Relaxed structures: P63/mmc Dy(0001) on Fddd TiSi2(010)

7 cells of Dy(0001) on 4 of TiSi2(010), with [1-540] along [100]; the film is strained by +2.6% and −0.2% in the plane and −0.8% along its normal. The learned potential PET-MAD placed the film on the substrate, for up to three pairs of terminations. DFT then relaxed up to 6 Å on each side of the interface, with the rest of the substrate held and the rest of the film rigid, and the same atoms of each slab alone.

The interface (Dy35Si48Ti24), relaxed in r2SCAN+rVV10:
107
Lattice="9.5545 0 0 4.7772 8.5082 0 0 0 38.4" pbc="T T F"
Si 3.573 2.115 6.977
Si 8.35 2.115 6.977
Si 5.962 6.37 6.977
Si 10.739 6.37 6.977
Ti 2.394 4.252 7.511
Ti 7.171 4.252 7.511
Ti 4.782 8.506 7.511
Ti 9.56 8.506 7.511
Si 5.971 2.13 8.253
Si 10.749 2.13 8.253
Si 8.36 6.384 8.253
Si 13.137 6.384 8.253
Si 2.391 0.001 8.656
Si 7.168 0.001 8.656
Si 4.779 4.255 8.656
Si 9.556 4.255 8.656
Ti 3.581 2.128 9.584
Ti 8.358 2.128 9.584
Ti 5.969 6.383 9.584
Ti 10.746 6.383 9.584
Si 4.777 0.001 10.267
Si 9.554 0.001 10.267
Si 7.165 4.255 10.267
Si 11.942 4.255 10.267
Si 5.968 2.126 10.825
Si 10.745 2.126 10.825
Si 8.357 6.38 10.825
Si 13.134 6.38 10.825
Ti 2.389 0.001 11.557
Ti 7.166 0.001 11.557
Ti 4.778 4.255 11.557
Ti 9.555 4.255 11.557
Si 3.583 2.127 12.282
Si 8.36 2.127 12.282
Si 5.971 6.381 12.282
Si 10.749 6.381 12.282
Si 0 0 12.903
Si 4.777 0 12.903
Si 2.389 4.254 12.903
Si 7.166 4.254 12.903
Ti 1.196 2.121 13.665
Ti 5.967 2.138 13.654
Ti 3.58 6.378 13.664
Ti 8.362 6.383 13.665
Si 7.161 0.007 14.229
Si 9.558 4.243 14.299
Si 2.405 0.005 14.369
Si 4.76 4.255 14.363
Si 8.364 2.127 14.949
Si 5.975 6.384 14.922
Si 10.745 6.374 14.928
Si 3.577 2.133 14.967
Ti 4.787 0.007 15.746
Ti 7.146 4.271 15.693
Ti 4.799 8.49 15.743
Ti 11.921 4.244 15.774
Si 1.229 2.041 16.419
Si 5.922 2.215 16.403
Si 3.624 6.292 16.47
Si 8.349 6.419 16.484
Si 11.996 8.485 16.628
Si 9.432 4.322 16.813
Si 2.414 0.005 17.064
Si 4.81 4.222 17.119
Ti 5.976 6.393 17.595
Ti 10.794 6.412 17.645
Ti 3.591 2.119 17.664
Ti 8.315 2.108 17.76
Si 5.726 0.689 18.288
Si 11.02 3.502 18.318
Si 7.483 4.595 18.347
Si 13.641 7.868 18.333
Dy 3.272 5.22 19.423
Dy 8.665 7.45 19.434
Dy 1.264 1.021 19.657
Dy 5.682 2.94 19.963
Dy 9.177 3.986 20.439
Dy 12.108 8.459 20.539
Dy 5.977 6.282 20.563
Dy 3.007 3.306 22.635
Dy 10.128 5.99 22.907
Dy 7.349 8.107 22.896
Dy 9.335 1.784 23.013
Dy 6.711 4.366 23.047
Dy 3.913 6.734 23.084
Dy 5.792 0.961 23.161
Dy 8.001 0.379 25.736
Dy 1.859 1.595 25.736
Dy 5.271 2.81 25.736
Dy 8.684 4.026 25.736
Dy 12.096 5.241 25.736
Dy 5.954 6.457 25.736
Dy 9.366 7.672 25.736
Dy 5.927 0.794 28.576
Dy 9.339 2.01 28.576
Dy 3.197 3.225 28.576
Dy 6.609 4.441 28.576
Dy 10.021 5.656 28.576
Dy 3.879 6.872 28.576
Dy 7.292 8.087 28.576
Dy 8.002 0.365 31.293
Dy 1.86 1.58 31.293
Dy 5.272 2.796 31.293
Dy 8.684 4.011 31.293
Dy 12.097 5.226 31.293
Dy 5.955 6.442 31.293
Dy 9.367 7.657 31.293

The strained slab of P63/mmc Dy(0001) alone (Dy35), relaxed in r2SCAN+rVV10:
35
Lattice="9.5545 0 0 4.7772 8.5082 0 0 0 25.6" pbc="T T F"
Dy 7.937 0.357 7.308
Dy 1.796 1.573 7.311
Dy 5.209 2.789 7.313
Dy 8.62 4.005 7.31
Dy 12.031 5.221 7.309
Dy 5.892 6.435 7.319
Dy 9.303 7.652 7.311
Dy 5.845 0.787 10.008
Dy 9.256 2.002 10.007
Dy 3.114 3.219 10.007
Dy 6.527 4.433 10.01
Dy 9.938 5.648 10.007
Dy 13.35 6.864 10.008
Dy 7.21 8.08 10.009
Dy 7.926 0.372 12.808
Dy 1.783 1.588 12.808
Dy 5.196 2.803 12.808
Dy 8.608 4.019 12.808
Dy 12.02 5.234 12.808
Dy 5.878 6.45 12.808
Dy 9.29 7.665 12.808
Dy 5.851 0.787 15.648
Dy 9.264 2.003 15.648
Dy 3.121 3.218 15.648
Dy 6.534 4.434 15.648
Dy 9.946 5.649 15.648
Dy 13.358 6.865 15.648
Dy 7.216 8.08 15.648
Dy 7.926 0.358 18.366
Dy 1.784 1.573 18.366
Dy 5.197 2.789 18.366
Dy 8.609 4.004 18.366
Dy 12.021 5.22 18.366
Dy 5.879 6.435 18.366
Dy 9.291 7.651 18.366
